Relaxed structures: Pnma SrHfO3(010) on P42/nmc HfO2(001)

2 cells of SrHfO3(010) on 5 of HfO2(001), with [101] along [120]; the film is strained by −2.2% and −2.5% in the plane and +1.7% along its normal. The learned potential PET-MAD placed the film on the substrate, for up to three pairs of terminations. DFT then relaxed up to 6 Å on each side of the interface, with the rest of the substrate held and the rest of the film rigid, and the same atoms of each slab alone.

The interface (55 Hf, 130 O and 20 Sr atoms), relaxed in r2SCAN+rVV10:
205
Lattice="3.5642 7.1284 0 -7.1284 3.5642 0 0 0 51.2" pbc="T T F"
O -5.373 3.572 6.502
O -1.809 3.572 6.502
O 1.755 3.572 6.502
O -1.809 7.136 6.502
O 1.755 7.136 6.502
Hf -1.805 1.789 7.446
Hf -5.369 5.354 7.446
Hf -1.805 5.354 7.446
Hf 1.76 5.354 7.446
Hf -1.805 8.918 7.446
O -0.022 1.791 8.38
O -3.586 5.355 8.38
O -0.022 5.355 8.38
O -3.586 8.92 8.38
O -0.022 8.92 8.38
O -5.367 3.571 9.111
O -1.803 3.571 9.111
O 1.761 3.571 9.111
O -1.803 7.135 9.111
O 1.761 7.135 9.111
Hf -3.588 3.565 10.084
Hf -0.024 3.565 10.084
Hf -3.588 7.129 10.084
Hf -0.024 7.129 10.084
Hf 3.541 7.129 10.084
O -0.004 1.783 11.083
O -3.569 5.347 11.083
O -0.004 5.347 11.083
O -3.569 8.911 11.083
O -0.004 8.911 11.083
O -5.345 3.564 11.681
O -1.78 3.564 11.681
O -5.345 7.129 11.681
O -1.78 7.129 11.681
O 1.784 7.129 11.681
Hf -1.782 1.782 12.694
Hf -5.346 5.346 12.694
Hf -1.782 5.346 12.694
Hf 1.782 5.346 12.694
Hf -1.782 8.911 12.694
O -3.564 1.782 13.732
O 0 1.782 13.732
O -3.564 5.346 13.732
O 0 5.346 13.732
O -3.564 8.911 13.732
O -5.346 3.564 14.232
O -1.782 3.564 14.232
O 1.782 3.564 14.232
O -1.782 7.128 14.232
O 1.782 7.128 14.232
Hf 0 0 15.27
Hf -3.564 3.564 15.27
Hf 0 3.564 15.27
Hf -3.564 7.128 15.27
Hf 0 7.128 15.27
O -3.564 1.782 16.308
O 0 1.782 16.308
O -3.564 5.346 16.308
O 0 5.346 16.308
O -3.564 8.911 16.308
O -5.346 3.564 16.808
O -1.782 3.564 16.808
O 1.782 3.564 16.808
O -1.782 7.128 16.808
O 1.782 7.128 16.808
Hf -1.782 1.782 17.846
Hf -5.346 5.346 17.846
Hf -1.782 5.346 17.846
Hf 1.782 5.346 17.846
Hf -1.782 8.911 17.846
O -0.004 2 18.794
O 0.01 5.39 18.833
O -3.579 1.897 18.864
O -3.566 5.364 18.899
O -3.553 8.93 18.942
O -1.766 7.161 19.314
O 1.801 7.195 19.407
O -5.423 3.645 19.505
O -1.804 3.663 19.464
O -5.311 7.174 19.47
Hf 0.027 3.535 20.415
Hf -3.576 3.612 20.428
Hf -3.484 7.095 20.415
Hf -0.029 7.097 20.412
Hf -3.634 10.461 20.566
O 0.089 5.335 21.326
O -0.137 1.702 21.366
O -3.61 1.814 21.419
O -3.843 5.389 21.516
O -3.846 8.699 21.592
O -1.752 7.042 21.83
O 1.765 7.076 22.04
O -1.953 3.706 22.115
O -5.658 3.352 22.189
O 1.383 3.461 22.274
Hf -1.873 1.808 22.8
Hf -5.689 5.196 22.99
Hf 1.477 5.293 23.015
Hf -2.196 5.519 23.158
Hf -1.572 8.762 23.278
O -0.331 5.548 23.973
O 0.224 8.463 23.975
O -0.295 1.873 24.063
O -4.057 4.9 24.073
O -2.681 7.264 24.081
O 2.251 5.273 24.86
O -1.962 9.605 25.132
O -2.664 3.38 25.979
Hf 0.592 5.97 26.032
Hf -0.951 2.311 26.116
Hf -4.513 4.189 26.085
Hf -2.911 7.791 26.073
O 0.032 4.078 26.318
O -1.157 6.923 26.446
O 1.64 7.671 26.427
O -3.843 6.107 26.519
O -6.33 4.899 26.574
Sr -1.956 4.972 28.048
O -2.943 8.316 28.036
O -4.369 3.799 28.117
O 0.977 5.736 28.109
Sr -0.101 8.559 28.127
O -1.137 2.548 28.197
Sr 1.495 3.226 28.172
Sr 3.259 6.982 28.231
O -1.175 6.571 29.828
O -3.974 6.138 29.907
O -6.488 4.787 30.004
O 1.321 7.921 30.049
Hf -1.012 2.412 30.24
Hf -4.548 4.191 30.188
Hf 0.763 5.978 30.189
Hf -2.787 7.775 30.169
O 0.199 4.039 30.441
O -2.612 3.648 30.49
O -4.419 8.966 30.471
O -1.562 9.374 30.456
O -0.952 2.066 32.266
O -4.764 4.486 32.267
Sr -1.752 5.11 32.265
O 0.582 6.268 32.267
Sr -5.332 6.939 32.266
O -2.734 7.413 32.266
Sr 0.014 8.721 32.266
Sr -3.534 10.457 32.265
O -2.631 3.622 34.06
O 0.205 4.037 34.082
O -4.413 8.968 34.06
O -1.577 9.384 34.082
Hf -1.006 2.414 34.336
Hf -4.571 4.198 34.337
Hf 0.776 5.98 34.337
Hf -2.788 7.761 34.336
O -6.511 4.77 34.615
O -4.001 6.14 34.594
O -1.164 6.552 34.615
O 1.346 7.922 34.594
O -1.059 2.762 36.409
Sr 1.539 3.24 36.407
O -4.378 3.91 36.408
Sr -2.041 5.065 36.408
O 0.968 5.692 36.408
Sr 3.305 6.848 36.408
O -2.841 8.109 36.409
Sr -0.243 8.586 36.407
O -6.513 4.766 38.206
O -4.005 6.141 38.224
O -1.167 6.548 38.206
O 1.341 7.923 38.224
Hf -1.007 2.414 38.479
Hf -4.571 4.197 38.479
Hf 0.775 5.979 38.479
Hf -2.789 7.761 38.479
O 0.205 4.037 38.737
O -1.578 9.383 38.737
O -2.632 3.621 38.759
O -4.415 8.967 38.759
O -0.97 2.098 40.544
O -4.747 4.468 40.545
Sr -1.761 5.125 40.539
O 0.6 6.251 40.545
Sr -5.331 6.929 40.537
O -2.752 7.444 40.544
Sr 0.016 8.711 40.537
Sr -3.543 10.471 40.539
O -2.583 3.713 42.425
O 0.294 3.997 42.429
O -4.365 9.059 42.425
O -1.488 9.344 42.429
Hf -1.005 2.402 42.658
Hf -4.579 4.21 42.656
Hf 0.768 5.992 42.656
Hf -2.787 7.749 42.658
O -6.564 4.661 42.831
O -4.106 6.196 42.828
O -1.218 6.443 42.831
O 1.24 7.979 42.828
Sr 1.495 3.347 44.591
Sr -2.011 4.956 44.589
Sr 3.335 6.738 44.589
Sr -0.287 8.694 44.591
O -0.98 2.703 44.693
O -4.374 3.986 44.693
O 0.972 5.768 44.693
O -2.762 8.049 44.693

The strained slab of Pnma SrHfO3(010) alone (20 Hf, 60 O and 20 Sr atoms), relaxed in r2SCAN+rVV10:
100
Lattice="3.5642 7.1284 0 -7.1284 3.5642 0 0 0 32" pbc="T T F"
O -2.68 3.565 6.559
O 0.129 4.054 6.586
O 2.667 5.347 6.559
O -1.653 9.4 6.586
Hf -1.064 2.461 6.892
Hf -4.585 4.126 6.892
Hf 0.762 5.908 6.892
Hf -2.846 7.807 6.892
O -6.451 4.917 7.09
O -3.862 6.057 7.096
O -1.104 6.699 7.09
O 1.485 7.839 7.096
Sr 1.547 3.201 8.768
Sr -2.052 5.1 8.761
Sr 3.295 6.882 8.761
Sr -0.235 8.547 8.768
O -1.102 2.763 8.856
O -4.422 3.866 8.856
O 0.924 5.649 8.856
O -2.884 8.11 8.856
O 0.588 1.186 10.637
O -1.194 6.533 10.637
O -4.034 6.136 10.656
O 1.312 7.918 10.656
Hf -1.024 2.407 10.934
Hf -4.59 4.192 10.934
Hf 0.756 5.974 10.934
Hf -2.806 7.754 10.934
O -2.652 3.619 11.209
O 0.186 4.026 11.193
O 2.695 5.401 11.209
O -1.596 9.372 11.193
O -0.974 2.063 12.988
O -4.786 4.482 12.989
Sr -1.774 5.107 12.987
O 0.56 6.264 12.989
Sr -5.354 6.935 12.989
O -2.756 7.409 12.988
Sr -0.008 8.717 12.989
Sr -3.556 10.453 12.987
O -2.653 3.618 14.782
O 0.183 4.034 14.805
O 2.693 5.4 14.782
O -1.599 9.38 14.805
Hf -1.028 2.411 15.059
Hf -4.593 4.194 15.059
Hf 0.754 5.976 15.059
Hf -2.81 7.757 15.059
O 0.596 1.202 15.337
O -4.023 6.136 15.316
O -1.186 6.549 15.337
O 1.324 7.918 15.316
O -1.081 2.759 17.131
Sr 1.517 3.236 17.13
O -4.4 3.906 17.131
Sr -2.063 5.062 17.13
O 0.946 5.688 17.131
Sr 3.283 6.844 17.13
O -2.863 8.105 17.131
Sr -0.265 8.583 17.13
O 0.593 1.198 18.928
O -4.027 6.137 18.946
O -1.189 6.545 18.928
O 1.319 7.919 18.946
Hf -1.029 2.411 19.201
Hf -4.593 4.193 19.201
Hf 0.753 5.975 19.201
Hf -2.811 7.757 19.201
O -2.655 3.617 19.482
O 0.183 4.033 19.459
O 2.692 5.399 19.482
O -1.6 9.38 19.459
O -0.992 2.094 21.267
O -4.769 4.465 21.267
Sr -1.783 5.121 21.261
O 0.578 6.247 21.267
Sr -5.353 6.925 21.259
O -2.774 7.44 21.267
Sr -0.006 8.707 21.259
Sr -3.565 10.468 21.261
O -2.605 3.709 23.147
O 2.741 5.491 23.147
O 0.272 3.994 23.151
O -1.51 9.34 23.151
Hf -1.027 2.399 23.38
Hf -4.601 4.207 23.379
Hf 0.746 5.989 23.379
Hf -2.809 7.745 23.38
O -4.128 6.193 23.55
O 1.218 7.975 23.55
O 0.543 1.093 23.553
O -1.24 6.439 23.553
Sr 1.473 3.344 25.313
Sr -2.033 4.952 25.311
Sr 3.313 6.734 25.311
Sr -0.309 8.69 25.313
O -1.002 2.699 25.416
O -4.396 3.982 25.416
O 0.95 5.764 25.416
O -2.784 8.046 25.416

The interface (55 Hf, 130 O and 20 Sr atoms), relaxed in r2SCAN+rVV10:
205
Lattice="3.5642 7.1284 0 -7.1284 3.5642 0 0 0 51.84" pbc="T T F"
O -5.373 3.572 6.667
O -1.809 3.572 6.667
O 1.755 3.572 6.667
O -1.809 7.136 6.667
O 1.755 7.136 6.667
Hf -1.805 1.789 7.611
Hf -5.369 5.354 7.611
Hf -1.805 5.354 7.611
Hf 1.76 5.354 7.611
Hf -1.805 8.918 7.611
O -0.022 1.791 8.545
O -3.586 5.355 8.545
O -0.022 5.355 8.545
O -3.586 8.92 8.545
O -0.022 8.92 8.545
O -5.367 3.571 9.276
O -1.803 3.571 9.276
O 1.761 3.571 9.276
O -1.803 7.135 9.276
O 1.761 7.135 9.276
Hf -3.588 3.565 10.249
Hf -0.024 3.565 10.249
Hf -3.588 7.129 10.249
Hf -0.024 7.129 10.249
Hf 3.541 7.129 10.249
O -0.004 1.783 11.248
O -3.569 5.347 11.248
O -0.004 5.347 11.248
O -3.569 8.911 11.248
O -0.004 8.911 11.248
O -5.345 3.564 11.846
O -1.78 3.564 11.846
O -5.345 7.129 11.846
O -1.78 7.129 11.846
O 1.784 7.129 11.846
Hf -1.782 1.782 12.859
Hf -5.346 5.346 12.859
Hf -1.782 5.346 12.859
Hf 1.782 5.346 12.859
Hf -1.782 8.911 12.859
O -3.564 1.782 13.898
O 0 1.782 13.898
O -3.564 5.346 13.898
O 0 5.346 13.898
O -3.564 8.911 13.898
O -5.346 3.564 14.397
O -1.782 3.564 14.397
O 1.782 3.564 14.397
O -1.782 7.128 14.397
O 1.782 7.128 14.397
Hf 0 0 15.435
Hf -3.564 3.564 15.435
Hf 0 3.564 15.435
Hf -3.564 7.128 15.435
Hf 0 7.128 15.435
O -3.564 1.782 16.474
O 0 1.782 16.474
O -3.564 5.346 16.474
O 0 5.346 16.474
O -3.564 8.911 16.474
O -5.346 3.564 16.973
O -1.782 3.564 16.973
O 1.782 3.564 16.973
O -1.782 7.128 16.973
O 1.782 7.128 16.973
Hf -1.782 1.782 18.012
Hf -5.346 5.346 18.012
Hf -1.782 5.346 18.012
Hf 1.782 5.346 18.012
Hf -1.782 8.911 18.012
O -0.005 1.887 19.016
O -3.571 1.99 18.968
O -3.573 5.404 19.003
O 0.027 5.407 19.021
O -3.569 8.932 19.048
O -1.794 3.663 19.547
O -1.714 7.168 19.536
O -5.417 3.666 19.729
O 1.782 7.203 19.683
O 1.784 3.61 19.78
Hf -0.08 3.48 20.581
Hf -3.55 3.623 20.584
Hf -3.454 7.154 20.568
Hf -0.004 6.949 20.688
Hf 3.531 7.107 20.746
O -3.575 5.423 21.536
O -0.106 8.891 21.506
O -0.168 5.186 21.567
O -0.231 1.782 21.652
O -3.49 8.878 21.662
O -2.01 3.533 22.197
O -1.752 7.094 22.161
O 1.623 6.899 22.456
O -5.497 3.736 22.656
Hf -1.992 1.701 23.042
Hf -1.93 5.321 23.097
Hf -1.77 8.916 23.087
O 1.631 3.555 23.369
Hf 1.812 5.388 24.007
Hf -5.629 5.297 24.054
O -0.275 5.384 24.209
O -0.081 8.885 24.194
O -3.518 5.355 24.274
O -0.595 1.525 24.397
O -3.179 8.802 24.444
O 1.868 5.446 26.035
O -5.674 5.308 26.098
Sr -3.508 6.671 26.349
Sr -5.21 2.714 26.402
Sr 1.377 8.185 26.374
O -2.833 3.432 26.494
Sr -0.472 4.758 26.507
O -0.949 7.281 26.509
O -0.475 0.28 27.979
O -2.702 8.517 28.183
Hf 0.823 1.84 28.285
O -0.778 3.083 28.315
O -2.319 5.624 28.31
Hf 2.492 5.502 28.39
O -5.107 7.07 28.42
Hf -2.781 3.641 28.451
Hf -1.082 7.24 28.508
O -4.761 4.155 28.678
O 0.547 6.007 28.688
O -3.395 1.703 28.76
O 0.533 1.806 30.429
O 2.764 5.639 30.428
Sr -1.853 0.926 30.504
O -2.48 3.82 30.548
Sr -0.062 4.39 30.499
Sr -3.726 6.151 30.467
Sr -1.876 9.785 30.517
O -1.471 7.216 30.554
O -3.389 1.724 32.289
O -4.755 4.234 32.311
O 0.591 6.016 32.311
O -5.171 7.071 32.289
Hf 0.75 1.881 32.565
Hf -2.813 3.664 32.565
Hf 2.533 5.446 32.565
Hf -1.032 7.228 32.565
O -0.459 0.258 32.843
O -0.871 3.094 32.823
O -2.241 5.604 32.843
O -2.653 8.44 32.823
Sr -1.946 1.134 34.636
Sr -5.553 2.901 34.636
O -3.101 3.471 34.637
Sr -0.207 4.683 34.636
O 2.245 5.253 34.637
O -6.031 5.499 34.637
Sr -3.728 6.481 34.636
O -0.684 7.281 34.637
O -0.463 0.26 36.434
O -2.245 5.606 36.434
O -0.87 3.098 36.452
O -2.652 8.445 36.452
Hf 0.75 1.882 36.707
Hf -2.814 3.664 36.708
Hf 2.532 5.446 36.708
Hf -1.032 7.229 36.707
O -3.39 1.726 36.988
O -4.756 4.235 36.965
O 0.59 6.017 36.965
O -5.172 7.072 36.988
O 0.402 1.827 38.779
O -2.525 3.857 38.78
Sr -0.072 4.426 38.779
Sr -3.683 6.191 38.778
O -1.38 7.173 38.779
Sr 1.664 7.973 38.778
O -4.307 9.204 38.78
Sr -1.855 9.772 38.779
O -3.389 1.724 40.573
O -4.755 4.234 40.595
O 0.591 6.016 40.595
O -5.171 7.071 40.573
Hf 0.748 1.876 40.84
Hf -2.809 3.662 40.84
Hf 2.538 5.444 40.84
Hf -1.034 7.222 40.84
O -0.482 0.272 41.127
O -0.861 3.117 41.109
O -2.264 5.618 41.127
O -2.643 8.463 41.109
O -3.118 3.492 42.914
O 2.228 5.274 42.914
O -6.037 5.509 42.914
O -0.691 7.291 42.914
Sr -1.905 1.122 43.017
Sr -5.578 2.87 43.01
Sr -0.232 4.653 43.01
Sr -3.687 6.468 43.017
O -0.328 0.184 44.699
O -0.935 2.95 44.691
O -2.11 5.53 44.699
O -2.717 8.296 44.691
Hf 0.805 1.915 44.884
Hf -2.874 3.655 44.884
Hf 2.472 5.437 44.884
Hf -0.977 7.262 44.884
O -3.409 1.733 45.192
O -4.746 4.257 45.161
O 0.601 6.039 45.161
O -5.191 7.08 45.192

The strained slab of Pnma SrHfO3(010) alone (20 Hf, 60 O and 20 Sr atoms), relaxed in r2SCAN+rVV10:
100
Lattice="3.5642 7.1284 0 -7.1284 3.5642 0 0 0 32" pbc="T T F"
O -3.014 3.482 6.576
O 2.327 5.262 6.577
O -6.102 5.426 6.576
O -0.752 7.215 6.576
Sr -2.048 1.101 6.691
Sr -5.44 2.933 6.693
Sr -0.102 4.721 6.694
Sr -3.836 6.445 6.691
O -0.563 0.308 8.444
O -2.343 5.655 8.44
O -0.812 3.194 8.451
O -2.595 8.541 8.451
Hf 0.74 1.877 8.618
Hf -2.795 3.671 8.619
Hf 2.55 5.452 8.617
Hf -1.042 7.225 8.618
O -3.299 1.677 8.84
O -4.79 4.149 8.835
O 0.555 5.931 8.836
O -5.081 7.022 8.839
O 0.443 1.833 10.721
O -2.538 3.829 10.72
Sr -0.073 4.421 10.738
Sr -3.669 6.195 10.735
O -1.339 7.181 10.72
Sr 1.676 7.974 10.735
O -4.321 9.173 10.72
Sr -1.857 9.768 10.738
O -3.385 1.721 12.517
O -4.752 4.231 12.539
O 0.595 6.013 12.539
O -5.168 7.067 12.517
Hf 0.754 1.878 12.793
Hf -2.809 3.66 12.794
Hf 2.537 5.442 12.794
Hf -1.028 7.224 12.793
O -0.455 0.254 13.072
O -0.867 3.091 13.051
O -2.237 5.601 13.072
O -2.649 8.437 13.051
Sr -1.942 1.131 14.865
Sr -5.549 2.897 14.865
O -3.097 3.468 14.866
Sr -0.203 4.68 14.865
O 2.249 5.25 14.866
O -6.027 5.495 14.866
Sr -3.724 6.477 14.865
O -0.68 7.277 14.866
O -0.459 0.257 16.663
O -0.866 3.095 16.681
O -2.241 5.603 16.663
O -2.648 8.441 16.681
Hf 0.754 1.879 16.936
Hf -2.81 3.661 16.936
Hf 2.536 5.443 16.936
Hf -1.028 7.225 16.936
O -3.386 1.722 17.216
O -4.752 4.232 17.194
O 0.594 6.014 17.194
O -5.168 7.069 17.216
O 0.406 1.823 19.008
O -2.521 3.854 19.008
Sr -0.068 4.422 19.008
Sr -3.679 6.188 19.007
O -1.376 7.17 19.008
Sr 1.668 7.97 19.007
O -4.303 9.2 19.008
Sr -1.851 9.769 19.008
O -3.385 1.721 20.802
O -4.752 4.231 20.824
O 0.595 6.013 20.824
O -5.168 7.067 20.802
Hf 0.752 1.873 21.068
Hf -2.805 3.658 21.069
Hf 2.542 5.44 21.069
Hf -1.03 7.219 21.068
O -0.857 3.113 21.338
O -2.639 8.46 21.338
O -0.478 0.268 21.356
O -2.26 5.615 21.356
O -3.114 3.488 23.143
O 2.232 5.27 23.143
O -6.033 5.506 23.143
O -0.687 7.288 23.143
Sr -1.901 1.118 23.245
Sr -5.574 2.867 23.239
Sr -0.228 4.649 23.239
Sr -3.683 6.465 23.245
O -0.324 0.18 24.928
O -0.931 2.946 24.919
O -2.106 5.527 24.928
O -2.713 8.293 24.919
Hf 0.809 1.912 25.113
Hf -2.87 3.651 25.113
Hf 2.476 5.434 25.113
Hf -0.973 7.258 25.113
O -3.405 1.73 25.42
O -4.742 4.254 25.39
O 0.605 6.036 25.39
O -5.187 7.077 25.42
